Relaxed structures from a DFT study of these cases:
- a 2-atom Ir cluster on bare rutile TiO2(110)
- a single Ir adatom on bare rutile TiO2(110)
- a 3-atom Ir cluster on bare rutile TiO2(110)
- a 4-atom Ir cluster on bare rutile TiO2(110)
- a 5-atom Ir cluster on bare rutile TiO2(110)
- a 6-atom Ir cluster on bare rutile TiO2(110)

They can include metastable forms and reference structures, such as a clean host or a free molecule. Learned potentials proposed many of the starting structures, and made any amorphous part.

A slab (H12Ir5O78Ti36, net moment 1 μB), relaxed in PBEsol with the first 54 atoms held:
131
Lattice="10.9719 0 0 3.3121 10.4601 0 0 0 28.6" pbc="T T F"
H 0.693 0.504 2
H 3.074 2.247 2
H 5.455 3.991 2
H 7.836 5.734 2
H 10.216 7.477 2
H 12.597 9.221 2
H 6.2 1.511 2.433
O 2.484 1.582 2.391
O 4.865 3.325 2.391
H 8.581 3.255 2.433
H 10.962 4.998 2.433
O 7.245 5.068 2.391
H 2.371 6.741 2.433
O 9.626 6.812 2.391
H 4.751 8.485 2.433
O 12.007 8.555 2.391
H 7.132 10.228 2.433
O 3.415 10.298 2.391
O 6.676 0.872 3.001
O 9.057 2.615 3.001
O 11.438 4.358 3.001
O 2.846 6.102 3.001
O 5.227 7.845 3.001
O 7.608 9.588 3.001
Ti 0 0 4.27
Ti 5.486 0 4.27
O 9.032 0.152 4.27
O 4.321 1.591 4.27
Ti 2.381 1.743 4.27
Ti 7.867 1.743 4.27
O 11.413 1.895 4.27
O 6.701 3.335 4.27
Ti 4.761 3.487 4.27
Ti 10.247 3.487 4.27
O 2.821 3.639 4.27
O 9.082 5.078 4.27
Ti 1.656 5.23 4.27
Ti 7.142 5.23 4.27
O 5.202 5.382 4.27
O 11.463 6.822 4.27
Ti 4.037 6.973 4.27
Ti 9.523 6.973 4.27
O 7.583 7.125 4.27
O 2.871 8.565 4.27
Ti 6.417 8.717 4.27
Ti 11.903 8.717 4.27
O 9.964 8.869 4.27
O 5.252 10.308 4.27
O 6.676 0.872 5.538
O 9.057 2.615 5.538
O 11.438 4.358 5.538
O 2.846 6.102 5.538
O 5.227 7.845 5.538
O 7.608 9.588 5.538
O 2.465 1.776 6.305
O 4.724 3.43 6.307
O 7.213 5.219 6.275
O 9.554 6.949 6.304
O 11.934 8.691 6.304
O 3.32 10.401 6.276
Ti 1.286 0.914 7.362
Ti 5.9 4.293 7.363
Ti 10.699 7.883 7.449
O 8.639 0.688 7.517
O 11.019 2.453 7.484
O 7.169 2.749 7.537
O 4.801 5.935 7.485
Ti 8.337 6.058 7.473
O 7.202 7.67 7.518
O 9.575 9.411 7.501
Ti 13.152 9.584 7.474
O 5.681 9.694 7.537
Ti 6.671 0.897 7.607
O 4.758 1.006 7.62
Ti 9.107 2.544 7.617
O 2.426 4.191 7.572
O 9.504 4.499 7.591
O 11.894 6.244 7.556
Ti 5.29 7.785 7.617
O 3.308 7.996 7.59
Ti 7.596 9.608 7.609
Ti 11.422 4.377 7.652
Ti 2.845 6.13 7.652
Ti 3.529 2.69 7.852
O 10.913 0.023 8.822
O 2.283 1.576 8.773
O 4.965 3.541 8.773
O 7.153 5.303 8.822
O 9.561 6.976 8.855
O 11.905 8.691 8.855
O 6.782 0.754 9.527
O 9.161 2.537 9.548
O 11.452 4.333 9.544
O 2.877 6.09 9.544
O 5.282 7.732 9.548
O 7.7 9.461 9.527
O 2.957 3.467 10.173
O 4.411 1.482 10.42
Ti 10.959 0.025 10.605
Ti 7.136 5.26 10.604
Ti 9.608 6.938 10.644
Ti 11.925 8.634 10.644
Ti 2.522 1.554 10.762
Ti 4.913 3.304 10.762
O 6.87 3.397 10.785
O 5.155 10.176 10.785
Ti 8.856 10.396 10.759
Ti 10.193 3.52 10.942
Ti 1.927 4.873 10.864
Ti 4.035 7.044 10.942
O 9.035 0.061 11.045
Ti 7.981 1.716 10.965
O 9.098 5.105 10.975
O 11.46 6.839 10.995
O 7.682 7.105 11.045
O 2.854 8.568 10.976
Ti 6.422 8.609 10.965
O 10.001 8.831 11.027
O 11.43 1.807 11.091
O 5.294 5.348 11.09
O 6.575 1.06 12.105
O 9.076 2.62 12.077
O 11.56 4.207 12.094
O 2.966 5.949 12.094
O 5.229 7.838 12.077
O 7.471 9.75 12.105
Ir 1.688 2.571 12.708
Ir 4.195 4.407 12.707
Ir 3.406 0.837 13.144
Ir 5.329 2.246 13.144
Ir 3.326 2.964 14.499

A slab (H12Ir5O78Ti36, net moment 1 μB), relaxed in rev-vdW-DF2 with the first 54 atoms held:
131
Lattice="10.9719 0 0 3.3121 10.4601 0 0 0 28.6" pbc="T T F"
H 0.693 0.504 2
H 3.074 2.247 2
H 5.455 3.991 2
H 7.836 5.734 2
H 10.216 7.477 2
H 12.597 9.221 2
H 6.2 1.511 2.433
O 2.484 1.582 2.391
O 4.865 3.325 2.391
H 8.581 3.255 2.433
H 10.962 4.998 2.433
O 7.245 5.068 2.391
H 2.371 6.741 2.433
O 9.626 6.812 2.391
H 4.751 8.485 2.433
O 12.007 8.555 2.391
H 7.132 10.228 2.433
O 3.415 10.298 2.391
O 6.676 0.872 3.001
O 9.057 2.615 3.001
O 11.438 4.358 3.001
O 2.846 6.102 3.001
O 5.227 7.845 3.001
O 7.608 9.588 3.001
Ti 0 0 4.27
Ti 5.486 0 4.27
O 9.032 0.152 4.27
O 4.321 1.591 4.27
Ti 2.381 1.743 4.27
Ti 7.867 1.743 4.27
O 11.413 1.895 4.27
O 6.701 3.335 4.27
Ti 4.761 3.487 4.27
Ti 10.247 3.487 4.27
O 2.821 3.639 4.27
O 9.082 5.078 4.27
Ti 1.656 5.23 4.27
Ti 7.142 5.23 4.27
O 5.202 5.382 4.27
O 11.463 6.822 4.27
Ti 4.037 6.973 4.27
Ti 9.523 6.973 4.27
O 7.583 7.125 4.27
O 2.871 8.565 4.27
Ti 6.417 8.717 4.27
Ti 11.903 8.717 4.27
O 9.964 8.869 4.27
O 5.252 10.308 4.27
O 6.676 0.872 5.538
O 9.057 2.615 5.538
O 11.438 4.358 5.538
O 2.846 6.102 5.538
O 5.227 7.845 5.538
O 7.608 9.588 5.538
O 2.453 1.754 6.314
O 4.748 3.435 6.315
O 7.192 5.212 6.295
O 9.555 6.949 6.318
O 11.933 8.691 6.318
O 3.332 10.419 6.295
Ti 1.287 0.914 7.44
Ti 5.9 4.292 7.442
O 8.639 0.688 7.531
O 11.018 2.451 7.52
O 4.802 5.934 7.521
Ti 8.331 6.057 7.477
O 7.201 7.67 7.531
Ti 10.726 7.847 7.48
O 9.579 9.405 7.521
Ti 13.155 9.59 7.477
Ti 6.696 0.868 7.624
O 4.758 1.006 7.622
O 7.156 2.751 7.583
O 2.426 4.19 7.607
O 9.497 4.496 7.604
O 11.892 6.247 7.58
O 3.312 8.002 7.603
Ti 7.616 9.576 7.626
O 5.683 9.708 7.583
Ti 9.096 2.574 7.655
Ti 11.446 4.356 7.69
Ti 2.857 6.101 7.69
Ti 5.265 7.804 7.654
Ti 3.575 2.627 7.765
O 2.312 1.651 8.822
O 4.885 3.535 8.823
O 10.918 0.027 8.857
O 7.148 5.3 8.857
O 9.557 6.969 8.891
O 11.911 8.693 8.891
O 6.779 0.745 9.558
O 9.158 2.531 9.584
O 11.42 4.351 9.582
O 2.869 6.125 9.582
O 5.288 7.732 9.584
O 7.709 9.461 9.559
O 2.898 3.548 10.431
O 4.4 1.497 10.516
Ti 10.971 0.007 10.649
Ti 7.149 5.243 10.649
Ti 9.603 6.932 10.688
Ti 11.932 8.638 10.688
O 6.85 3.382 10.811
O 5.176 10.19 10.811
Ti 8.854 10.4 10.794
Ti 2.507 1.59 10.863
Ti 4.883 3.329 10.864
Ti 1.847 4.984 10.947
Ti 7.964 1.712 11.021
Ti 10.2 3.492 11.003
O 9.097 5.095 11.034
O 11.482 6.809 11.043
Ti 4.06 7.03 11.003
O 2.864 8.566 11.034
Ti 6.433 8.624 11.021
O 9.034 0.057 11.083
O 11.415 1.801 11.143
O 5.304 5.361 11.144
O 7.686 7.104 11.083
O 10.011 8.817 11.081
O 9.054 2.618 12.145
O 5.238 7.859 12.145
O 6.577 1.036 12.166
O 11.552 4.193 12.167
O 2.982 5.953 12.167
O 7.493 9.741 12.167
Ir 1.648 2.51 12.869
Ir 4.265 4.427 12.869
Ir 3.411 0.808 13.259
Ir 5.356 2.232 13.261
Ir 3.333 2.954 14.621

A slab (H12Ir6O78Ti36, net moment 2 μB), relaxed in r2SCAN+rVV10 with the first 54 atoms held:
132
Lattice="10.9719 0 0 3.3121 10.4601 0 0 0 28.6" pbc="T T F"
H 0.693 0.504 2
H 3.074 2.247 2
H 5.455 3.991 2
H 7.836 5.734 2
H 10.216 7.477 2
H 12.597 9.221 2
H 6.2 1.511 2.433
O 2.484 1.582 2.391
O 4.865 3.325 2.391
H 8.581 3.255 2.433
H 10.962 4.998 2.433
O 7.245 5.068 2.391
H 2.371 6.741 2.433
O 9.626 6.812 2.391
H 4.751 8.485 2.433
O 12.007 8.555 2.391
H 7.132 10.228 2.433
O 3.415 10.298 2.391
O 6.676 0.872 3.001
O 9.057 2.615 3.001
O 11.438 4.358 3.001
O 2.846 6.102 3.001
O 5.227 7.845 3.001
O 7.608 9.588 3.001
Ti 0 0 4.27
Ti 5.486 0 4.27
O 9.032 0.152 4.27
O 4.321 1.591 4.27
Ti 2.381 1.743 4.27
Ti 7.867 1.743 4.27
O 11.413 1.895 4.27
O 6.701 3.335 4.27
Ti 4.761 3.487 4.27
Ti 10.247 3.487 4.27
O 2.821 3.639 4.27
O 9.082 5.078 4.27
Ti 1.656 5.23 4.27
Ti 7.142 5.23 4.27
O 5.202 5.382 4.27
O 11.463 6.822 4.27
Ti 4.037 6.973 4.27
Ti 9.523 6.973 4.27
O 7.583 7.125 4.27
O 2.871 8.565 4.27
Ti 6.417 8.717 4.27
Ti 11.903 8.717 4.27
O 9.964 8.869 4.27
O 5.252 10.308 4.27
O 6.676 0.872 5.538
O 9.057 2.615 5.538
O 11.438 4.358 5.538
O 2.846 6.102 5.538
O 5.227 7.845 5.538
O 7.608 9.588 5.538
O 2.411 1.723 6.28
O 4.778 3.468 6.279
O 7.175 5.221 6.286
O 9.545 6.961 6.293
O 11.919 8.696 6.286
O 3.341 10.451 6.278
Ti 8.344 6.05 7.433
Ti 10.77 7.845 7.429
O 8.635 0.716 7.524
Ti 1.257 0.839 7.53
Ti 3.595 2.576 7.549
O 7.139 2.757 7.549
Ti 5.902 4.293 7.504
O 9.508 4.51 7.545
O 4.795 5.938 7.524
O 11.886 6.253 7.546
O 7.18 7.667 7.522
O 3.301 7.982 7.548
O 9.58 9.425 7.521
Ti 13.191 9.632 7.512
Ti 6.709 0.852 7.614
O 4.769 1.005 7.574
O 11.006 2.459 7.554
Ti 9.066 2.605 7.628
O 2.418 4.205 7.555
Ti 11.476 4.314 7.568
Ti 2.85 6.114 7.624
Ti 5.257 7.797 7.617
Ti 7.644 9.549 7.606
O 5.688 9.712 7.572
O 2.385 1.75 8.727
O 4.83 3.523 8.795
O 7.165 5.253 8.822
O 11.889 8.712 8.822
O 14.243 10.416 8.797
O 9.524 6.985 8.85
O 11.407 4.412 9.524
O 7.704 9.469 9.51
O 6.797 0.829 9.561
O 9.034 2.634 9.559
O 2.845 6.141 9.56
O 5.244 7.723 9.561
O 4.362 1.571 10.433
O 5.272 10.27 10.434
O 11.432 1.891 10.603
O 2.833 3.627 10.603
Ti 7.162 5.247 10.613
Ti 9.485 7.037 10.633
Ti 11.894 8.711 10.614
Ti 2.37 1.772 10.689
Ti 10.965 0.055 10.838
Ti 4.725 3.516 10.842
Ti 10.23 3.517 10.829
Ti 12.609 5.26 10.819
Ti 5.416 0.074 10.856
O 6.826 3.418 10.928
O 2.766 8.48 10.928
Ti 6.373 8.812 10.858
O 8.988 0.077 10.994
Ti 7.828 1.722 10.95
O 9.101 5.105 10.988
O 5.3 5.41 10.994
O 11.443 6.82 10.988
Ti 4.075 7.006 10.952
O 7.619 7.112 11.022
O 9.976 8.839 11.022
O 7.465 9.795 12.045
O 6.484 1.112 12.129
O 11.534 4.24 12.058
O 5.066 8.108 12.129
O 9.269 2.412 12.165
O 2.989 5.845 12.165
Ir 2.919 1.021 12.99
Ir 4.948 2.46 12.995
Ir 4.247 9.98 12.994
Ir 1.559 2.878 13.295
Ir 10.566 1.47 13.374
Ir 3.491 4.327 13.374

A slab (H12Ir6O78Ti36, net moment 4.4 μB), relaxed in r2SCAN+rVV10 with the first 54 atoms held:
132
Lattice="10.9719 0 0 3.3121 10.4601 0 0 0 28.6" pbc="T T F"
H 0.693 0.504 2
H 3.074 2.247 2
H 5.455 3.991 2
H 7.836 5.734 2
H 10.216 7.477 2
H 12.597 9.221 2
H 6.2 1.511 2.433
O 2.484 1.582 2.391
O 4.865 3.325 2.391
H 8.581 3.255 2.433
H 10.962 4.998 2.433
O 7.245 5.068 2.391
H 2.371 6.741 2.433
O 9.626 6.812 2.391
H 4.751 8.485 2.433
O 12.007 8.555 2.391
H 7.132 10.228 2.433
O 3.415 10.298 2.391
O 6.676 0.872 3.001
O 9.057 2.615 3.001
O 11.438 4.358 3.001
O 2.846 6.102 3.001
O 5.227 7.845 3.001
O 7.608 9.588 3.001
Ti 0 0 4.27
Ti 5.486 0 4.27
O 9.032 0.152 4.27
O 4.321 1.591 4.27
Ti 2.381 1.743 4.27
Ti 7.867 1.743 4.27
O 11.413 1.895 4.27
O 6.701 3.335 4.27
Ti 4.761 3.487 4.27
Ti 10.247 3.487 4.27
O 2.821 3.639 4.27
O 9.082 5.078 4.27
Ti 1.656 5.23 4.27
Ti 7.142 5.23 4.27
O 5.202 5.382 4.27
O 11.463 6.822 4.27
Ti 4.037 6.973 4.27
Ti 9.523 6.973 4.27
O 7.583 7.125 4.27
O 2.871 8.565 4.27
Ti 6.417 8.717 4.27
Ti 11.903 8.717 4.27
O 9.964 8.869 4.27
O 5.252 10.308 4.27
O 6.676 0.872 5.538
O 9.057 2.615 5.538
O 11.438 4.358 5.538
O 2.846 6.102 5.538
O 5.227 7.845 5.538
O 7.608 9.588 5.538
O 2.394 1.729 6.299
O 4.781 3.475 6.282
O 7.195 5.242 6.309
O 9.512 6.939 6.31
O 11.924 8.706 6.282
O 3.337 10.455 6.299
Ti 3.62 2.637 7.424
Ti 13.085 9.546 7.424
O 8.635 0.699 7.527
Ti 1.237 0.825 7.468
O 4.744 1.025 7.539
O 11.02 2.444 7.525
O 7.13 2.752 7.548
O 2.43 4.189 7.528
Ti 6.062 4.399 7.462
O 4.794 5.941 7.535
O 11.899 6.244 7.547
Ti 10.65 7.774 7.463
O 3.294 7.997 7.538
O 9.563 9.435 7.535
O 5.672 9.745 7.535
Ti 6.689 0.876 7.624
Ti 9.093 2.579 7.596
Ti 11.46 4.334 7.598
O 9.516 4.496 7.589
Ti 2.85 6.101 7.625
O 7.179 7.687 7.576
Ti 5.253 7.803 7.596
Ti 7.644 9.58 7.598
Ti 8.363 6.076 7.728
O 4.737 3.453 8.804
O 7.095 5.179 8.819
O 9.599 7.013 8.819
O 11.955 8.741 8.804
O 0.023 0.003 8.85
O 2.384 1.732 8.85
O 6.693 0.86 9.546
O 9.111 2.531 9.523
O 11.512 4.29 9.523
O 2.865 6.088 9.546
O 5.192 7.882 9.52
O 7.592 9.643 9.52
Ti 0.038 0.009 10.638
Ti 2.372 1.717 10.638
Ti 4.763 3.465 10.583
O 9.085 5.085 10.571
O 7.613 7.096 10.577
Ti 11.935 8.717 10.583
Ti 10.212 3.543 10.75
Ti 6.48 8.639 10.747
O 6.615 3.285 10.854
Ti 7.128 5.2 10.931
O 5.15 5.284 10.86
O 11.548 6.898 10.855
Ti 9.568 6.985 10.931
O 10.084 8.897 10.861
Ti 5.52 0.035 10.96
O 9.108 0.149 11.005
O 4.276 1.571 10.997
Ti 7.864 1.686 10.957
O 11.439 1.871 11.003
O 2.812 3.574 11.002
Ti 1.72 5.222 10.958
Ti 4.002 6.958 10.959
O 2.915 8.609 10.998
O 5.259 10.31 10.995
O 6.691 0.862 12.079
O 8.926 2.832 12.083
O 11.281 4.557 12.083
O 2.861 6.092 12.079
O 5.414 7.628 12.082
O 7.769 9.352 12.083
Ir 8.126 4.337 13.218
Ir 10.087 5.773 13.219
Ir 6.607 6.412 13.221
Ir 8.568 7.847 13.221
Ir 7.396 5.394 15.265
Ir 9.299 6.788 15.265

A slab (H12Ir6O78Ti36, net moment 2 μB), relaxed in r2SCAN+rVV10 with the first 54 atoms held:
132
Lattice="10.9719 0 0 3.3121 10.4601 0 0 0 28.6" pbc="T T F"
H 0.693 0.504 2
H 3.074 2.247 2
H 5.455 3.991 2
H 7.836 5.734 2
H 10.216 7.477 2
H 12.597 9.221 2
H 6.2 1.511 2.433
O 2.484 1.582 2.391
O 4.865 3.325 2.391
H 8.581 3.255 2.433
H 10.962 4.998 2.433
O 7.245 5.068 2.391
H 2.371 6.741 2.433
O 9.626 6.812 2.391
H 4.751 8.485 2.433
O 12.007 8.555 2.391
H 7.132 10.228 2.433
O 3.415 10.298 2.391
O 6.676 0.872 3.001
O 9.057 2.615 3.001
O 11.438 4.358 3.001
O 2.846 6.102 3.001
O 5.227 7.845 3.001
O 7.608 9.588 3.001
Ti 0 0 4.27
Ti 5.486 0 4.27
O 9.032 0.152 4.27
O 4.321 1.591 4.27
Ti 2.381 1.743 4.27
Ti 7.867 1.743 4.27
O 11.413 1.895 4.27
O 6.701 3.335 4.27
Ti 4.761 3.487 4.27
Ti 10.247 3.487 4.27
O 2.821 3.639 4.27
O 9.082 5.078 4.27
Ti 1.656 5.23 4.27
Ti 7.142 5.23 4.27
O 5.202 5.382 4.27
O 11.463 6.822 4.27
Ti 4.037 6.973 4.27
Ti 9.523 6.973 4.27
O 7.583 7.125 4.27
O 2.871 8.565 4.27
Ti 6.417 8.717 4.27
Ti 11.903 8.717 4.27
O 9.964 8.869 4.27
O 5.252 10.308 4.27
O 6.676 0.872 5.538
O 9.057 2.615 5.538
O 11.438 4.358 5.538
O 2.846 6.102 5.538
O 5.227 7.845 5.538
O 7.608 9.588 5.538
O 2.404 1.737 6.29
O 4.782 3.476 6.293
O 7.158 5.219 6.29
O 9.546 6.968 6.286
O 11.922 8.711 6.284
O 3.328 10.448 6.287
Ti 3.558 2.59 7.426
Ti 5.998 4.376 7.425
Ti 1.135 0.81 7.529
O 4.736 1.022 7.537
O 11.011 2.456 7.535
O 7.129 2.775 7.537
O 2.426 4.184 7.529
O 9.517 4.505 7.543
O 4.812 5.932 7.528
Ti 8.425 6.151 7.531
O 7.18 7.686 7.534
Ti 10.738 7.851 7.528
Ti 13.1 9.585 7.536
O 5.679 9.729 7.543
O 8.627 0.723 7.563
Ti 6.684 0.871 7.591
Ti 9.067 2.627 7.628
Ti 11.455 4.334 7.622
Ti 2.857 6.099 7.585
O 11.897 6.237 7.569
Ti 5.254 7.829 7.623
O 3.309 7.983 7.57
O 9.553 9.435 7.562
Ti 7.606 9.588 7.628
O 11.921 8.708 8.733
O 0.064 0.034 8.818
O 2.415 1.746 8.833
O 7.144 5.209 8.833
O 9.486 6.933 8.819
O 4.781 3.474 8.851
O 6.623 0.957 9.508
O 2.927 6.003 9.512
O 9.07 2.688 9.551
O 11.472 4.275 9.551
O 5.306 7.796 9.551
O 7.545 9.607 9.551
O 9.043 0.148 10.531
O 9.978 8.867 10.531
Ti 2.404 1.728 10.621
Ti 4.797 3.451 10.627
Ti 7.162 5.212 10.621
O 11.478 6.815 10.557
O 2.886 8.558 10.556
Ti 11.937 8.684 10.646
Ti 7.9 1.699 10.849
Ti 1.683 5.194 10.834
Ti 4.075 6.946 10.834
Ti 8.842 10.425 10.848
Ti 9.584 6.982 10.893
Ti 3.299 10.414 10.897
O 4.333 1.609 11.004
O 11.52 1.921 10.975
O 6.693 3.337 11.004
Ti 10.257 3.462 10.973
O 2.87 3.616 11.001
O 9.019 5.039 10.986
O 5.221 5.338 11.001
O 7.538 7.039 10.977
Ti 6.451 8.709 10.973
O 5.321 10.365 10.986
O 6.815 0.695 12.04
O 2.749 6.247 12.042
O 9.185 2.392 12.12
O 11.359 4.548 12.126
O 5.082 7.986 12.126
O 7.794 9.407 12.12
Ir 11.293 9.562 13.145
Ir 9.935 0.583 13.2
Ir 12.648 7.712 13.181
Ir 9.293 8.147 13.199
Ir 10.681 6.265 13.265
Ir 3.651 9.151 13.265

A slab (H12Ir6O78Ti36, net moment 2 μB), relaxed in r2SCAN+rVV10 with the first 54 atoms held:
132
Lattice="10.9719 0 0 3.3121 10.4601 0 0 0 28.6" pbc="T T F"
H 0.693 0.504 2
H 3.074 2.247 2
H 5.455 3.991 2
H 7.836 5.734 2
H 10.216 7.477 2
H 12.597 9.221 2
H 6.2 1.511 2.433
O 2.484 1.582 2.391
O 4.865 3.325 2.391
H 8.581 3.255 2.433
H 10.962 4.998 2.433
O 7.245 5.068 2.391
H 2.371 6.741 2.433
O 9.626 6.812 2.391
H 4.751 8.485 2.433
O 12.007 8.555 2.391
H 7.132 10.228 2.433
O 3.415 10.298 2.391
O 6.676 0.872 3.001
O 9.057 2.615 3.001
O 11.438 4.358 3.001
O 2.846 6.102 3.001
O 5.227 7.845 3.001
O 7.608 9.588 3.001
Ti 0 0 4.27
Ti 5.486 0 4.27
O 9.032 0.152 4.27
O 4.321 1.591 4.27
Ti 2.381 1.743 4.27
Ti 7.867 1.743 4.27
O 11.413 1.895 4.27
O 6.701 3.335 4.27
Ti 4.761 3.487 4.27
Ti 10.247 3.487 4.27
O 2.821 3.639 4.27
O 9.082 5.078 4.27
Ti 1.656 5.23 4.27
Ti 7.142 5.23 4.27
O 5.202 5.382 4.27
O 11.463 6.822 4.27
Ti 4.037 6.973 4.27
Ti 9.523 6.973 4.27
O 7.583 7.125 4.27
O 2.871 8.565 4.27
Ti 6.417 8.717 4.27
Ti 11.903 8.717 4.27
O 9.964 8.869 4.27
O 5.252 10.308 4.27
O 6.676 0.872 5.538
O 9.057 2.615 5.538
O 11.438 4.358 5.538
O 2.846 6.102 5.538
O 5.227 7.845 5.538
O 7.608 9.588 5.538
O 2.402 1.738 6.29
O 4.78 3.478 6.292
O 7.157 5.221 6.29
O 9.546 6.969 6.286
O 11.92 8.713 6.282
O 3.326 10.449 6.286
Ti 3.556 2.591 7.425
Ti 5.997 4.376 7.426
Ti 1.132 0.81 7.531
O 4.735 1.023 7.529
O 11.009 2.457 7.533
O 7.129 2.777 7.528
O 2.425 4.185 7.526
O 9.518 4.507 7.535
O 4.811 5.932 7.526
Ti 8.422 6.154 7.53
O 7.181 7.687 7.534
Ti 10.731 7.852 7.533
Ti 13.092 9.587 7.528
O 5.677 9.728 7.534
O 8.627 0.724 7.56
Ti 6.679 0.873 7.595
Ti 9.065 2.629 7.63
Ti 11.453 4.335 7.615
Ti 2.854 6.102 7.583
O 11.894 6.236 7.561
Ti 5.249 7.828 7.628
O 3.309 7.983 7.56
O 9.552 9.437 7.56
Ti 7.6 9.59 7.624
O 11.925 8.701 8.731
O 0.066 0.03 8.819
O 2.417 1.742 8.831
O 7.148 5.205 8.833
O 9.488 6.934 8.819
O 4.785 3.47 8.851
O 6.618 0.969 9.507
O 2.921 6.011 9.513
O 9.062 2.706 9.551
O 11.467 4.281 9.553
O 5.301 7.799 9.552
O 7.532 9.617 9.551
O 9.041 0.157 10.495
O 9.97 8.878 10.497
Ti 2.403 1.728 10.619
Ti 4.805 3.441 10.627
Ti 7.163 5.212 10.621
O 11.477 6.826 10.58
O 2.876 8.561 10.568
Ti 11.93 8.696 10.644
Ti 7.905 1.693 10.842
Ti 1.698 5.194 10.832
Ti 4.075 6.939 10.853
Ti 9.582 6.988 10.898
Ti 3.298 10.415 10.89
Ti 8.842 10.415 10.853
O 4.332 1.607 11.004
O 11.519 1.924 10.955
O 6.698 3.337 11.006
Ti 10.267 3.478 10.965
O 2.87 3.613 10.987
O 9.024 5.049 11.002
O 5.225 5.338 10.992
O 7.531 7.042 10.961
Ti 6.445 8.71 10.965
O 5.306 10.365 10.993
O 6.811 0.702 12.041
O 2.78 6.201 12.041
O 9.207 2.378 12.121
O 11.359 4.55 12.13
O 5.076 8 12.132
O 7.792 9.397 12.117
Ir 11.28 9.582 13.119
Ir 9.897 0.617 13.165
Ir 12.649 7.708 13.19
Ir 9.303 8.144 13.151
Ir 10.751 6.261 13.302
Ir 3.619 9.101 13.285

A slab (H12Ir6O78Ti36, net moment 4.7 μB), relaxed in r2SCAN+rVV10 with the first 54 atoms held:
132
Lattice="10.9719 0 0 3.3121 10.4601 0 0 0 28.6" pbc="T T F"
H 0.693 0.504 2
H 3.074 2.247 2
H 5.455 3.991 2
H 7.836 5.734 2
H 10.216 7.477 2
H 12.597 9.221 2
H 6.2 1.511 2.433
O 2.484 1.582 2.391
O 4.865 3.325 2.391
H 8.581 3.255 2.433
H 10.962 4.998 2.433
O 7.245 5.068 2.391
H 2.371 6.741 2.433
O 9.626 6.812 2.391
H 4.751 8.485 2.433
O 12.007 8.555 2.391
H 7.132 10.228 2.433
O 3.415 10.298 2.391
O 6.676 0.872 3.001
O 9.057 2.615 3.001
O 11.438 4.358 3.001
O 2.846 6.102 3.001
O 5.227 7.845 3.001
O 7.608 9.588 3.001
Ti 0 0 4.27
Ti 5.486 0 4.27
O 9.032 0.152 4.27
O 4.321 1.591 4.27
Ti 2.381 1.743 4.27
Ti 7.867 1.743 4.27
O 11.413 1.895 4.27
O 6.701 3.335 4.27
Ti 4.761 3.487 4.27
Ti 10.247 3.487 4.27
O 2.821 3.639 4.27
O 9.082 5.078 4.27
Ti 1.656 5.23 4.27
Ti 7.142 5.23 4.27
O 5.202 5.382 4.27
O 11.463 6.822 4.27
Ti 4.037 6.973 4.27
Ti 9.523 6.973 4.27
O 7.583 7.125 4.27
O 2.871 8.565 4.27
Ti 6.417 8.717 4.27
Ti 11.903 8.717 4.27
O 9.964 8.869 4.27
O 5.252 10.308 4.27
O 6.676 0.872 5.538
O 9.057 2.615 5.538
O 11.438 4.358 5.538
O 2.846 6.102 5.538
O 5.227 7.845 5.538
O 7.608 9.588 5.538
O 2.432 1.755 6.311
O 4.75 3.452 6.312
O 7.164 5.218 6.287
O 9.55 6.965 6.303
O 11.917 8.699 6.303
O 3.332 10.446 6.286
Ti 8.316 6.073 7.429
Ti 13.142 9.606 7.429
O 8.641 0.699 7.531
Ti 1.284 0.921 7.464
O 11.01 2.455 7.538
Ti 5.892 4.295 7.465
O 9.503 4.511 7.546
O 4.8 5.943 7.538
O 11.881 6.26 7.537
O 7.189 7.671 7.532
Ti 10.729 7.84 7.47
O 3.294 8 7.545
O 9.574 9.411 7.523
Ti 6.697 0.865 7.572
O 4.754 1.011 7.594
Ti 9.072 2.606 7.633
O 7.134 2.756 7.551
O 2.418 4.2 7.583
Ti 11.442 4.35 7.573
Ti 2.862 6.101 7.572
Ti 5.239 7.835 7.633
Ti 7.616 9.574 7.573
O 5.683 9.729 7.551
Ti 3.587 2.609 7.704
O 2.336 1.693 8.822
O 4.837 3.524 8.822
O 7.193 5.251 8.81
O 14.261 10.427 8.81
O 9.546 6.973 8.86
O 11.909 8.704 8.86
O 6.748 0.802 9.529
O 11.403 4.399 9.531
O 2.828 6.155 9.53
O 7.662 9.507 9.53
O 9.075 2.601 9.553
O 5.245 7.831 9.553
O 4.323 1.601 10.575
O 2.854 3.606 10.58
Ti 7.174 5.229 10.588
Ti 9.554 6.976 10.645
Ti 11.904 8.696 10.645
Ti 3.315 10.438 10.588
Ti 5.477 0.026 10.714
Ti 1.697 5.188 10.717
Ti 2.38 1.722 10.886
O 11.364 1.797 10.86
O 6.785 3.409 10.853
Ti 4.793 3.49 10.886
O 5.322 5.407 10.859
O 5.167 10.26 10.853
O 9.023 0.086 11.01
Ti 7.925 1.744 10.967
Ti 10.224 3.465 10.968
O 9.126 5.122 11.004
O 11.471 6.822 11.009
Ti 4.078 6.998 10.968
O 7.66 7.122 11.01
O 2.828 8.544 11.005
Ti 6.412 8.67 10.967
O 9.99 8.845 11.013
O 6.506 1.083 12.085
O 9.073 2.605 12.087
O 11.64 4.125 12.087
O 3.018 5.845 12.086
O 5.243 7.835 12.087
O 7.469 9.822 12.085
Ir 3.366 0.863 13.219
Ir 5.313 2.29 13.22
Ir 1.859 2.922 13.228
Ir 3.806 4.348 13.23
Ir 2.64 1.905 15.277
Ir 4.538 3.295 15.279
